Relaxed point defects in Mg3Cd5O8 (R-3m)

Each is one defect in a periodic cell, named by the atoms that it adds and removes. Nearby atoms may have rearranged, and its site needn't be the most stable one. Unless it was free, the lattice is the bulk crystal's, which may come from another functional.

O in place of one Cd atom (Cd29Mg18O49, charge -1, atomic moments summing to 0.9 μB), loosely relaxed in r2SCAN:
96
Lattice="3.2011 -9.2409 5.2814 -6.4023 -7.3927 -5.2814 6.4023 -7.3927 -5.2814" pbc="T T T"
Cd -1.587 -13.875 -7.916
Cd 1.603 -13.877 -7.886
O 1.667 -17.579 -6.523
O -1.531 -11.97 -6.487
O 1.533 -11.951 -6.494
O -0.001 -9.331 -6.475
O 3.202 -9.243 -6.462
O 3.199 -14.9 -6.448
O 0.038 -14.794 -6.42
O -3.2 -9.26 -6.442
Mg -0.084 -12.867 -5.353
Mg 3.228 -18.57 -5.295
Mg 1.679 -15.903 -5.324
Mg -1.573 -15.723 -5.269
Cd -3.192 -12.954 -5.27
Cd 3.281 -12.919 -5.314
Mg 1.601 -10.162 -5.276
Mg 4.812 -10.17 -5.278
Mg -1.598 -10.142 -5.279
Mg 3.207 -7.405 -5.277
Cd 6.398 -7.401 -5.272
Mg 4.748 -15.702 -5.209
Mg -3.209 -7.431 -5.229
O 3.245 -16.861 -4.212
O 4.981 -13.847 -4.212
O 3.199 -22.111 -4.069
O 1.668 -19.495 -4.1
O 4.744 -19.508 -4.107
O -0.022 -16.609 -4.085
O -1.465 -13.93 -4.07
O 1.45 -13.356 -4.143
O -0.02 -11.055 -4.126
O 6.41 -11.096 -4.112
O -3.196 -11.027 -4.089
O 3.234 -10.979 -4.101
O -4.727 -8.382 -4.069
O -1.665 -8.368 -4.067
O 1.671 -8.374 -4.074
O 4.734 -8.361 -4.091
O 1.902 -14.671 -3.745
Cd 3.207 -20.302 -2.657
Cd 4.717 -12.16 -2.66
Cd -1.559 -12.042 -2.654
Cd -1.589 -6.484 -2.653
Cd 1.618 -6.469 -2.662
Cd 0.018 -20.318 -2.641
Cd -1.589 -17.58 -2.613
Cd 4.754 -17.453 -2.625
Cd 1.682 -17.438 -2.636
Cd 0.016 -14.862 -2.565
Cd 6.285 -14.79 -2.646
Cd -3.182 -9.272 -2.639
Cd 6.391 -9.285 -2.646
Cd 0.002 -9.232 -2.649
Cd 3.216 -9.245 -2.634
Cd 1.66 -11.937 -2.475
O -1.554 -15.67 -1.173
O 7.933 -15.66 -1.207
O 0.02 -13.06 -1.186
O -3.191 -12.961 -1.183
O 6.392 -13.046 -1.19
O -1.642 -10.165 -1.243
O 1.682 -10.077 -1.154
O 4.746 -10.111 -1.195
O 3.24 -7.484 -1.184
O 0.041 -7.381 -1.219
O -1.504 -4.557 -1.235
O 1.535 -4.588 -1.193
O 0.005 -1.941 -1.185
O 1.4 -15.754 -1.054
O 4.979 -15.719 -1.093
O 3.214 -12.826 -1.065
Cd 3.207 -16.592 -0.064
Mg 1.653 -13.896 -0.063
Mg 4.756 -13.893 -0.06
Mg -1.583 -13.884 0.022
Mg 7.988 -13.889 0.001
Cd -0.012 -11.088 0.023
Mg 3.222 -11.078 0.038
Cd 6.393 -11.134 -0.005
Mg 1.591 -8.309 0.007
Mg 0.032 -5.547 -0.021
Mg 1.609 -2.794 0.008
O -0.029 -14.81 1.232
O 6.429 -14.799 1.212
O 3.201 -14.694 1.188
O 4.741 -12.058 1.236
O 1.667 -12.028 1.222
O 3.217 -9.248 1.193
O -0.005 -9.139 1.186
O 1.544 -6.54 1.208
Cd -0.005 -12.916 2.623
Cd 3.208 -12.937 2.628
Cd 1.579 -10.148 2.65
Cd 3.189 -7.402 2.644
Cd 1.583 -4.661 2.625

O in place of one Cd atom (Cd29Mg18O49, charge -3, atomic moments summing to 0.9 μB), loosely relaxed in r2SCAN:
96
Lattice="3.2011 -9.2409 5.2814 -6.4023 -7.3927 -5.2814 6.4023 -7.3927 -5.2814" pbc="T T T"
Cd 1.635 -13.876 -8.026
Cd 0.003 -16.666 -7.879
Cd -1.61 -13.841 -7.878
O -1.556 -11.874 -6.595
O 1.709 -17.533 -6.455
O 3.242 -14.877 -6.508
O 0.077 -14.788 -6.543
O 1.542 -11.955 -6.52
O 0.018 -9.319 -6.482
O 3.211 -9.236 -6.459
O -3.169 -9.247 -6.422
Mg 1.624 -21.231 -5.251
Mg 3.231 -18.496 -5.291
Mg 1.588 -15.68 -5.26
Mg 4.796 -15.71 -5.282
Mg 0.097 -12.948 -5.339
Cd 3.215 -12.938 -5.326
Mg -1.574 -10.206 -5.296
Mg 1.608 -10.172 -5.295
Mg 4.799 -10.174 -5.282
Mg -4.788 -10.123 -5.287
Cd 0.025 -7.401 -5.265
Mg 3.193 -7.39 -5.276
Mg -1.512 -15.63 -5.196
Mg -3.046 -7.452 -5.225
Cd 6.338 -7.445 -5.187
O -1.479 -13.752 -4.509
O 0.055 -16.572 -4.175
O 1.575 -13.882 -4.163
O 1.684 -19.414 -4.087
O 3.227 -16.611 -4.111
O 4.87 -13.905 -4.1
O 0.034 -11.093 -4.149
O 6.386 -11.118 -4.095
O -3.167 -11.041 -4.075
O 3.197 -11.014 -4.097
O -1.632 -8.406 -4.056
O 1.681 -8.371 -4.097
O 4.676 -8.382 -4.083
O 3.127 -22.105 -4.045
O 4.743 -19.378 -4.044
O -4.741 -8.504 -3.955
Cd 3.223 -20.303 -2.687
Cd -0.016 -20.234 -2.671
Cd -1.473 -12.356 -2.736
Cd 1.548 -12.136 -2.657
Cd 1.601 -6.462 -2.658
Cd 1.553 -17.452 -2.645
Cd 4.791 -17.533 -2.631
Cd -1.446 -17.116 -2.56
Cd 3.028 -14.786 -2.647
Cd 6.331 -14.776 -2.643
Cd -4.761 -11.976 -2.635
Cd 4.78 -12.03 -2.648
Cd -3.147 -9.312 -2.606
Cd -0.001 -9.321 -2.635
Cd 3.189 -9.272 -2.641
Cd -1.551 -6.471 -2.614
O -1.383 -14.727 -2.458
O 3.152 -7.482 -1.257
O 4.877 -15.661 -1.189
O 7.889 -15.67 -1.186
O 6.429 -13.024 -1.213
O 3.235 -12.944 -1.17
O -1.641 -10.105 -1.163
O 1.682 -10.127 -1.207
O 4.729 -10.126 -1.217
O 0.012 -7.397 -1.178
O -1.502 -4.558 -1.19
O 1.497 -4.553 -1.185
O -0.013 -1.932 -1.172
O 1.581 -15.696 -1.127
O -3.213 -12.898 -1.131
O 0.113 -12.947 -1.108
O -1.448 -15.945 -0.677
Mg -1.459 -14.005 -0.318
Cd 3.169 -5.502 -0.083
Mg 1.604 -13.883 -0.029
Mg 4.807 -13.855 0.001
Cd 0.012 -11.075 0.02
Mg 3.232 -11.073 0.02
Cd 6.402 -11.089 -0.002
Mg 1.608 -8.33 -0.041
Mg -0.009 -5.527 0.001
O 3.204 -9.252 1.133
O 0.122 -14.779 1.249
O 6.391 -14.78 1.163
O 3.239 -14.688 1.221
O 4.745 -12.076 1.163
O 1.719 -12.032 1.216
O 0.039 -9.134 1.207
O 1.474 -6.501 1.154
Cd 0.007 -12.926 2.605
Cd 3.241 -12.877 2.637
Cd 1.648 -10.178 2.647
Cd 2.941 -7.372 2.593

Mg in place of one O atom (Cd30Mg19O47, charge +2), loosely relaxed in r2SCAN:
96
Lattice="3.2011 -9.2409 5.2814 -6.4023 -7.3927 -5.2814 6.4023 -7.3927 -5.2814" pbc="T T T"
Cd -0.009 -14.779 -10.547
Cd 1.597 -13.86 -7.884
Cd 3.184 -11.12 -7.889
O 0.048 -14.832 -6.485
O -1.535 -12.008 -6.462
O 1.467 -11.976 -6.54
O -0.004 -9.292 -6.456
O 3.107 -9.343 -6.462
O 3.19 -14.886 -6.413
O -3.257 -9.203 -6.356
O 1.95 -17.912 -6.214
Mg 2.421 -19.876 -5.322
Mg -1.588 -15.715 -5.268
Cd -3.201 -12.94 -5.252
Mg -0.024 -12.921 -5.264
Cd 3.183 -12.909 -5.255
Mg 1.546 -10.208 -5.27
Mg 4.795 -10.18 -5.272
Mg -4.803 -10.146 -5.277
Mg -1.649 -10.117 -5.262
Mg 3.058 -7.653 -5.277
Mg -3.223 -7.391 -5.274
Cd -0.046 -7.375 -5.262
Mg 3.604 -17.719 -5.243
Mg 1.58 -15.57 -5.158
Cd -0.004 -18.485 -5.13
O 2.875 -21.79 -4.354
O 4.287 -19.329 -4.371
O -1.486 -13.934 -4.16
O 0.017 -16.485 -4.099
O 1.496 -13.807 -4.064
O -0.026 -11.072 -4.144
O 6.41 -11.062 -4.063
O -3.214 -10.954 -4.08
O 3.187 -10.985 -4.069
O 1.623 -8.431 -4.082
O -1.735 -8.306 -4.055
O 4.684 -8.318 -4.068
O 3.232 -16.364 -3.981
O 4.935 -13.78 -4.023
O -4.79 -8.323 -3.994
O 2.985 -5.638 -3.956
Cd 1.548 -17.629 -2.657
Cd -1.533 -11.964 -2.722
Cd 0.037 -9.185 -2.675
Cd 3.1 -20.266 -2.619
Cd 0.062 -20.247 -2.642
Cd -1.597 -17.587 -2.6
Cd 4.771 -17.495 -2.565
Cd -0.035 -14.764 -2.627
Cd 6.401 -14.746 -2.604
Cd 1.591 -11.976 -2.613
Cd 4.785 -11.971 -2.629
Cd -3.239 -9.243 -2.616
Cd 3.194 -9.245 -2.604
Cd 6.368 -9.239 -2.64
Cd -1.642 -6.472 -2.619
Cd 4.76 -6.477 -2.557
Cd -0.01 -3.705 -2.593
Cd 3.172 -14.697 -2.538
Cd 1.549 -6.482 -2.544
O -2.945 -13.087 -1.525
O -1.495 -9.875 -1.251
O 7.782 -15.958 -1.234
O -1.531 -15.72 -1.163
O 1.484 -15.666 -1.188
O 0.052 -13.007 -1.166
O 4.811 -10.168 -1.19
O 1.701 -10.14 -1.153
O 3.216 -7.523 -1.154
O -1.541 -4.584 -1.165
O 1.554 -4.53 -1.163
O 4.902 -15.602 -1.111
O 3.263 -12.918 -1.128
O 0.031 -7.302 -1.124
O -0.028 -1.948 -1.15
O 6.929 -13.039 -0.931
Mg -1.582 -13.883 -0.133
Mg 7.541 -14.584 0.046
Mg 1.541 -13.866 0.032
Cd -0.02 -11.094 0.012
Mg 3.197 -11.1 0.02
Mg 1.611 -8.333 0.013
Mg -1.451 -8.056 0.035
Mg 0.033 -5.482 0.013
Mg 4.652 -13.9 0.156
O -0.144 -14.718 1.194
O 3.071 -14.697 1.231
O 1.602 -12.082 1.231
O 4.655 -12.078 1.209
O 3.211 -9.284 1.175
O -0.065 -9.158 1.225
O 1.508 -6.54 1.202
Cd 1.584 -10.248 2.615
Cd 3.206 -7.485 2.565
Cd 1.65 -4.641 2.552

Mg in place of one O atom (Cd30Mg19O47, charge +4), loosely relaxed in r2SCAN:
96
Lattice="3.2011 -9.2409 5.2814 -6.4023 -7.3927 -5.2814 6.4023 -7.3927 -5.2814" pbc="T T T"
Cd 1.641 -13.902 -7.868
Cd 0.011 -11.096 -7.899
Cd 3.225 -11.142 -7.882
O -1.552 -11.964 -6.558
O -0.068 -9.291 -6.572
O 0.064 -14.854 -6.497
O 1.489 -12.013 -6.516
O 3.096 -9.363 -6.495
O -3.192 -9.236 -6.485
O 3.202 -14.936 -6.4
O 1.957 -17.982 -6.174
Mg 2.486 -19.927 -5.448
Cd 3.2 -24.016 -5.28
Mg -0.003 -12.929 -5.279
Mg 1.564 -10.233 -5.282
Mg 4.799 -10.195 -5.278
Mg -1.631 -10.123 -5.296
Mg 3.066 -7.691 -5.318
Mg -3.218 -7.367 -5.262
Mg 3.606 -17.702 -5.247
Cd -3.193 -12.958 -5.245
Cd 3.195 -12.932 -5.248
Mg 1.588 -15.57 -5.149
O 2.832 -21.735 -4.364
O 4.201 -19.326 -4.374
O -1.46 -13.953 -4.211
O -0.027 -11.073 -4.197
O 0.069 -16.57 -4.07
O 3.186 -10.988 -4.081
O -3.21 -10.949 -4.12
O 1.612 -8.446 -4.133
O -1.73 -8.307 -4.097
O 4.682 -8.3 -4.092
O 1.502 -13.824 -4.049
O 4.932 -13.806 -4.017
O 6.4 -11.063 -4.039
O -4.763 -8.34 -4.033
O 3.175 -16.408 -3.931
O 2.992 -5.577 -3.912
Cd -1.501 -11.944 -2.753
Cd 4.769 -11.962 -2.65
Cd 0.038 -9.198 -2.693
Cd 6.359 -9.228 -2.676
Cd 4.789 -17.493 -2.58
Cd 6.407 -14.758 -2.609
Cd -0.05 -14.736 -2.629
Cd 1.597 -11.973 -2.617
Cd -3.22 -9.257 -2.637
Cd 3.179 -9.237 -2.631
Cd -1.626 -6.484 -2.626
Cd 1.538 -6.508 -2.554
Cd 4.765 -6.502 -2.561
Cd -0.015 -3.708 -2.59
Cd 1.566 -17.411 -2.543
Cd 3.205 -14.668 -2.533
Cd 3.102 -3.73 -2.52
O -2.881 -13.119 -1.611
O -1.496 -9.897 -1.271
O 7.79 -15.966 -1.248
O -1.511 -15.73 -1.162
O 0.062 -12.992 -1.158
O 1.692 -10.133 -1.177
O 4.783 -10.132 -1.212
O 3.209 -7.511 -1.173
O -1.537 -4.604 -1.158
O -0.014 -1.958 -1.154
O 1.489 -15.59 -1.142
O 4.928 -15.601 -1.096
O 3.306 -12.895 -1.113
O 0.033 -7.319 -1.138
O 1.507 -4.557 -1.106
O 6.974 -13.03 -0.874
Mg -1.565 -13.885 -0.15
Cd 3.172 -16.603 0.016
Mg 7.524 -14.612 0.047
Mg 1.564 -13.839 0.037
Cd -0.011 -11.095 0.009
Mg 3.191 -11.087 -0.002
Cd 6.358 -11.066 0.031
Mg 1.61 -8.339 -0.005
Mg 4.804 -8.329 -0.014
Mg -1.431 -8.063 0.016
Mg 0.024 -5.503 0.019
Mg 1.584 -2.761 0.015
Mg 4.665 -13.898 0.159
O -0.161 -14.711 1.211
O 3.09 -14.684 1.243
O 1.642 -12.07 1.221
O 4.78 -12.08 1.242
O 3.225 -9.296 1.151
O -0.085 -9.175 1.213
O 1.504 -6.555 1.204
Cd 3.203 -7.518 2.532
Cd 1.655 -4.651 2.52
Cd 1.59 -10.251 2.601
Cd 4.779 -10.178 2.673

Mg in place of one O atom (Cd30Mg19O47, charge +3, atomic moments summing to 0.6 μB), loosely relaxed in r2SCAN:
96
Lattice="3.2011 -9.2409 5.2814 -6.4023 -7.3927 -5.2814 6.4023 -7.3927 -5.2814" pbc="T T T"
Cd -0.008 -14.773 -10.548
Cd 1.616 -13.877 -7.873
Cd -3.224 -11.061 -7.86
Cd -0.05 -11.058 -7.899
Cd 3.198 -11.129 -7.88
O 0.053 -14.841 -6.486
O -1.548 -11.986 -6.507
O 1.474 -11.994 -6.525
O 3.096 -9.35 -6.472
O -0.038 -9.287 -6.51
O 3.192 -14.906 -6.405
O -3.231 -9.215 -6.414
O 1.953 -17.938 -6.194
Mg 2.444 -19.894 -5.371
Mg -1.595 -15.715 -5.275
Mg -0.017 -12.924 -5.269
Mg 1.549 -10.221 -5.272
Mg 4.793 -10.185 -5.271
Mg -4.813 -10.148 -5.268
Mg -1.643 -10.117 -5.275
Mg 3.059 -7.669 -5.29
Mg -3.223 -7.377 -5.265
Cd -0.041 -7.367 -5.26
Cd -0.022 -18.473 -5.184
Mg 3.602 -17.712 -5.24
Mg 1.582 -15.57 -5.151
Cd -3.198 -12.946 -5.246
Cd 3.184 -12.917 -5.247
O 2.854 -21.764 -4.356
O 4.251 -19.324 -4.367
O -1.477 -13.939 -4.178
O -0.032 -11.071 -4.163
O 0.041 -16.525 -4.077
O 1.497 -13.813 -4.053
O 3.185 -10.984 -4.068
O -3.212 -10.949 -4.096
O 1.613 -8.437 -4.102
O -1.735 -8.307 -4.071
O 4.681 -8.309 -4.072
O 3.206 -16.381 -3.953
O 4.932 -13.789 -4.016
O 6.402 -11.059 -4.048
O -4.777 -8.328 -4.01
O 2.984 -5.608 -3.93
Cd -1.521 -11.954 -2.731
Cd 0.033 -9.192 -2.677
Cd 6.365 -9.235 -2.651
Cd 1.556 -17.518 -2.595
Cd 4.779 -17.493 -2.569
Cd -0.044 -14.747 -2.626
Cd 6.403 -14.748 -2.602
Cd 1.591 -11.973 -2.612
Cd 4.779 -11.963 -2.633
Cd -3.232 -9.249 -2.62
Cd 3.184 -9.24 -2.611
Cd -1.636 -6.478 -2.618
Cd 4.761 -6.487 -2.555
Cd -0.015 -3.705 -2.587
Cd 3.185 -14.678 -2.532
Cd 1.541 -6.492 -2.544
O -2.922 -13.095 -1.561
O -1.497 -9.88 -1.253
O 7.782 -15.961 -1.234
O -1.525 -15.72 -1.159
O 1.483 -15.628 -1.164
O 0.053 -12.997 -1.159
O 1.693 -10.136 -1.161
O 4.796 -10.147 -1.194
O 3.21 -7.515 -1.16
O -1.543 -4.591 -1.158
O 4.911 -15.601 -1.101
O 3.281 -12.903 -1.117
O 0.03 -7.307 -1.127
O 1.53 -4.541 -1.134
O -0.024 -1.949 -1.148
O 6.947 -13.035 -0.906
Mg -1.578 -13.879 -0.136
Mg 1.548 -13.854 0.039
Cd -0.019 -11.092 0.015
Mg 3.193 -11.093 0.017
Mg 1.609 -8.335 0.011
Mg -1.444 -8.057 0.03
Mg 0.028 -5.487 0.019
Mg 7.53 -14.594 0.052
Mg 4.654 -13.898 0.16
O -0.153 -14.712 1.205
O 3.077 -14.69 1.242
O 1.617 -12.075 1.23
O 4.711 -12.077 1.23
O 3.217 -9.287 1.171
O -0.074 -9.163 1.224
O 1.506 -6.545 1.208
Cd 1.648 -4.641 2.541
Cd 1.583 -10.247 2.614
Cd 3.202 -7.497 2.555
Cd 4.789 -10.184 2.682

Cd in place of one O atom (Cd31Mg18O47, charge +2), loosely relaxed in r2SCAN:
96
Lattice="3.2011 -9.2409 5.2814 -6.4023 -7.3927 -5.2814 6.4023 -7.3927 -5.2814" pbc="T T T"
Cd 1.638 -13.845 -8.041
O 1.734 -17.543 -6.482
O 3.249 -14.91 -6.47
O -1.515 -11.894 -6.473
O 1.522 -11.907 -6.473
O 0.009 -9.32 -6.468
O -3.2 -9.214 -6.49
O 3.204 -9.242 -6.437
Cd 0.007 -14.775 -5.991
Mg 3.268 -18.573 -5.292
Cd 3.195 -12.944 -5.304
Mg 4.794 -10.181 -5.299
Mg -1.643 -10.059 -5.288
Mg 1.65 -10.06 -5.273
Mg 2.021 -15.961 -5.209
Mg 0.003 -12.422 -5.197
O 0 -16.436 -4.329
O 1.428 -13.954 -4.318
O -1.425 -13.946 -4.316
O 3.206 -22.073 -4.14
O 4.754 -19.493 -4.116
O 1.685 -19.42 -4.103
O 4.854 -13.914 -4.072
O 6.399 -11.104 -4.115
O -3.178 -11.008 -4.1
O 3.174 -11.024 -4.077
O -4.712 -8.374 -4.148
O 4.714 -8.379 -4.113
O -1.694 -8.31 -4.113
O 1.692 -8.313 -4.082
O 3.311 -16.701 -4.026
O 0.002 -10.934 -4.02
Cd 3.211 -20.319 -2.675
Cd 0.002 -14.789 -2.721
Cd 6.403 -9.284 -2.74
Cd -3.188 -9.237 -2.678
Cd 3.187 -9.244 -2.66
Cd -1.594 -6.461 -2.652
Cd 4.774 -6.448 -2.743
Cd 1.622 -17.589 -2.628
Cd 4.844 -17.584 -2.613
Cd 3.24 -14.785 -2.61
Cd 6.402 -14.786 -2.635
Cd -1.615 -11.976 -2.63
Cd 1.617 -11.983 -2.614
Cd 4.795 -12.026 -2.643
Cd 0.002 -9.175 -2.608
Cd 1.591 -6.458 -2.637
Cd -0.008 -3.708 -2.646
O -1.529 -15.672 -1.283
O 1.528 -15.669 -1.28
O -0.002 -13.024 -1.288
O 4.889 -15.655 -1.182
O 7.915 -15.658 -1.181
O 3.178 -12.962 -1.182
O 6.403 -13.014 -1.204
O -3.177 -12.949 -1.204
O 4.663 -10.161 -1.187
O -1.674 -10.115 -1.187
O 1.674 -10.122 -1.174
O 3.155 -7.522 -1.169
O -1.538 -4.589 -1.205
O 1.53 -4.579 -1.203
O -0.008 -1.96 -1.194
O 0 -7.377 -1.145
Mg 0.002 -16.623 -0.046
Cd 3.205 -16.619 -0.01
Mg 6.4 -16.612 -0.006
Mg -1.587 -13.868 -0.048
Mg 1.589 -13.884 -0.021
Mg 4.81 -13.868 0.003
Mg 7.996 -13.852 -0.024
Mg 3.137 -11.191 0.007
Cd 0.002 -11.098 -0.007
Cd 6.4 -11.085 -0.028
Mg -1.509 -8.319 0.009
Mg 1.513 -8.321 0.013
Mg -0.003 -5.537 -0.003
Cd 3.208 -5.546 -0.029
Mg 1.596 -2.789 -0.024
Mg 4.379 -8.58 0.085
O -0.011 -14.803 1.11
O 6.411 -14.764 1.181
O 3.196 -14.699 1.187
O 1.648 -12.112 1.179
O 4.721 -12.041 1.195
O 0.001 -9.156 1.203
O 1.548 -6.517 1.209
O 3.093 -9.318 1.271
Cd 0.001 -12.949 2.626
Cd 6.4 -12.926 2.63
Cd 1.604 -4.625 2.627
Cd 1.559 -10.198 2.677
Cd 4.779 -10.207 2.665
Cd 3.162 -7.395 2.665
Cd 3.196 -9.248 5.256

Cd in place of one O atom (Cd31Mg18O47, charge +4), loosely relaxed in r2SCAN:
96
Lattice="3.2011 -9.2409 5.2814 -6.4023 -7.3927 -5.2814 6.4023 -7.3927 -5.2814" pbc="T T T"
Cd 1.627 -13.898 -7.867
Cd 3.225 -11.136 -7.884
Cd 0.027 -11.11 -7.817
O 0.047 -14.839 -6.473
O -1.562 -11.956 -6.524
O 1.499 -12.021 -6.486
O 3.105 -9.365 -6.489
O -0.073 -9.294 -6.547
O -3.2 -9.232 -6.477
O 3.221 -14.923 -6.41
O 1.852 -17.721 -6.217
Mg 3.614 -17.716 -5.291
Mg -0.004 -12.943 -5.251
Mg 1.576 -10.235 -5.263
Mg 4.798 -10.2 -5.268
Mg -1.63 -10.124 -5.276
Mg 3.074 -7.689 -5.321
Cd 6.401 -7.414 -5.274
Mg 1.585 -15.616 -5.178
Cd -3.204 -12.949 -5.239
Cd 3.196 -12.94 -5.244
Cd 2.253 -19.792 -5.09
O 4.348 -19.285 -4.254
O 2.871 -21.877 -4.237
O -1.488 -13.934 -4.159
O -0.022 -11.081 -4.174
O 1.504 -13.851 -4.05
O -3.209 -10.954 -4.092
O 3.189 -10.995 -4.074
O 1.623 -8.438 -4.131
O -1.719 -8.299 -4.104
O 4.682 -8.326 -4.099
O 0.038 -16.559 -4.044
O 4.923 -13.817 -4.03
O 6.41 -11.069 -4.023
O -4.76 -8.334 -4.037
O 3.166 -16.453 -3.937
O 3.031 -5.57 -3.929
Cd -4.756 -12.035 -2.713
Cd -1.523 -11.957 -2.722
Cd -3.207 -9.223 -2.661
Cd 0.047 -9.195 -2.697
Cd 6.37 -9.224 -2.657
Cd 4.797 -17.508 -2.585
Cd 6.389 -14.783 -2.638
Cd -0.04 -14.736 -2.619
Cd 3.199 -14.683 -2.551
Cd 1.596 -11.981 -2.624
Cd 4.775 -11.975 -2.644
Cd 3.18 -9.231 -2.633
Cd -1.613 -6.469 -2.632
Cd 1.55 -6.493 -2.572
Cd 4.77 -6.509 -2.558
Cd -0.016 -3.714 -2.593
Cd 1.562 -17.416 -2.531
Cd 3.102 -3.729 -2.515
O -2.983 -13.058 -1.498
O 7.808 -15.96 -1.266
O -1.493 -9.909 -1.292
O -1.535 -15.697 -1.158
O 0.03 -12.985 -1.16
O 1.694 -10.126 -1.181
O 4.75 -10.115 -1.212
O 3.206 -7.497 -1.168
O -1.533 -4.6 -1.155
O -0.013 -1.969 -1.153
O 1.484 -15.591 -1.139
O 4.925 -15.627 -1.117
O 3.283 -12.897 -1.124
O 0.048 -7.31 -1.145
O 1.51 -4.553 -1.106
O 6.698 -13.063 -0.923
Mg -1.583 -13.869 -0.118
Mg -0.02 -16.593 0.024
Cd 3.179 -16.596 0.013
Mg 7.552 -14.606 0.004
Mg 1.573 -13.835 0.031
Cd 0.012 -11.082 0.002
Mg 3.176 -11.08 -0.004
Cd 6.276 -11.013 0.035
Mg 1.614 -8.327 -0.002
Mg 4.783 -8.306 0.002
Mg -1.421 -8.059 -0.007
Mg 0.026 -5.498 0.028
Mg 1.585 -2.767 0.026
Mg 4.711 -13.877 0.113
O -0.149 -14.712 1.215
O 3.12 -14.677 1.229
O 1.651 -12.069 1.212
O 3.217 -9.281 1.161
O -0.073 -9.164 1.189
O 1.511 -6.541 1.229
O 4.764 -12.073 1.254
Cd 1.59 -10.256 2.596
Cd 3.201 -7.487 2.567
Cd 4.761 -10.167 2.689

Cd in place of one O atom (Cd31Mg18O47, charge +3, atomic moments summing to 0.8 μB), loosely relaxed in r2SCAN:
96
Lattice="3.2011 -9.2409 5.2814 -6.4023 -7.3927 -5.2814 6.4023 -7.3927 -5.2814" pbc="T T T"
Cd 1.616 -13.885 -7.879
Cd 0.063 -11.13 -7.757
O 0.028 -14.817 -6.463
O -1.554 -11.968 -6.488
O 1.526 -12.023 -6.453
O -0.049 -9.303 -6.505
O 3.121 -9.347 -6.476
O 3.227 -14.883 -6.445
O -3.217 -9.223 -6.449
O 1.807 -17.613 -6.296
Mg 3.59 -17.821 -5.366
Mg 4.8 -10.194 -5.271
Mg -1.63 -10.132 -5.261
Mg 3.089 -7.64 -5.307
Cd 6.395 -7.423 -5.274
Mg 1.593 -15.64 -5.216
Mg -0.007 -12.953 -5.231
Cd -3.21 -12.938 -5.243
Cd 3.209 -12.94 -5.243
Mg 1.59 -10.219 -5.246
Cd 2.135 -19.731 -4.786
O 2.916 -21.936 -4.196
O 4.442 -19.302 -4.211
O 0.022 -16.543 -4.054
O -1.512 -13.918 -4.107
O 1.51 -13.874 -4.054
O 4.924 -13.832 -4.052
O -0.016 -11.091 -4.145
O -3.205 -10.967 -4.069
O 3.199 -11.002 -4.064
O 1.638 -8.424 -4.116
O 4.695 -8.353 -4.096
O -1.713 -8.303 -4.103
O 3.212 -16.479 -4.02
O 6.418 -11.076 -4.042
O -4.759 -8.328 -4.048
O 3.062 -5.608 -4.006
Cd 6.38 -14.794 -2.655
Cd -1.568 -11.98 -2.684
Cd -3.206 -9.205 -2.668
Cd 0.054 -9.194 -2.694
Cd 1.574 -17.483 -2.576
Cd 4.802 -17.525 -2.611
Cd -0.028 -14.756 -2.615
Cd 3.192 -14.721 -2.582
Cd -4.781 -12.019 -2.639
Cd 1.596 -11.99 -2.627
Cd 4.788 -11.997 -2.638
Cd 3.189 -9.233 -2.63
Cd 6.386 -9.233 -2.644
Cd -1.606 -6.461 -2.634
Cd 1.565 -6.482 -2.59
Cd 4.768 -6.5 -2.582
Cd -3.177 -3.73 -2.608
Cd -0.005 -3.713 -2.608
Cd 3.15 -3.706 -2.569
O 7.825 -15.943 -1.28
O -3.118 -12.972 -1.318
O -1.492 -9.921 -1.302
O -1.565 -15.663 -1.166
O 4.896 -15.657 -1.159
O 1.485 -15.626 -1.164
O -0.008 -12.988 -1.173
O 1.701 -10.128 -1.181
O 4.738 -10.117 -1.211
O 3.211 -7.487 -1.17
O -1.522 -4.588 -1.165
O -0.008 -1.964 -1.165
O 3.246 -12.917 -1.146
O 0.051 -7.315 -1.145
O 1.535 -4.549 -1.147
O 6.573 -13.08 -1.002
Mg 7.612 -14.536 -0.067
Mg -1.625 -13.84 -0.072
Mg -0.022 -16.6 0.008
Cd 3.18 -16.606 0.007
Mg 1.569 -13.846 0.018
Cd 0.021 -11.078 -0.002
Mg 3.179 -11.087 0
Cd 6.277 -11.012 0.017
Mg 1.621 -8.324 0.006
Mg 4.778 -8.299 0.016
Mg -1.45 -8.107 -0.011
Mg 0.034 -5.5 0.02
Mg 1.591 -2.771 0.017
Mg 4.726 -13.877 0.07
O -0.131 -14.714 1.205
O 3.132 -14.687 1.214
O 1.651 -12.076 1.203
O 4.731 -12.068 1.226
O 3.22 -9.262 1.172
O -0.032 -9.156 1.178
O 1.528 -6.525 1.242
Cd 1.6 -10.251 2.593
Cd 3.195 -7.434 2.611
Cd 4.768 -10.164 2.681
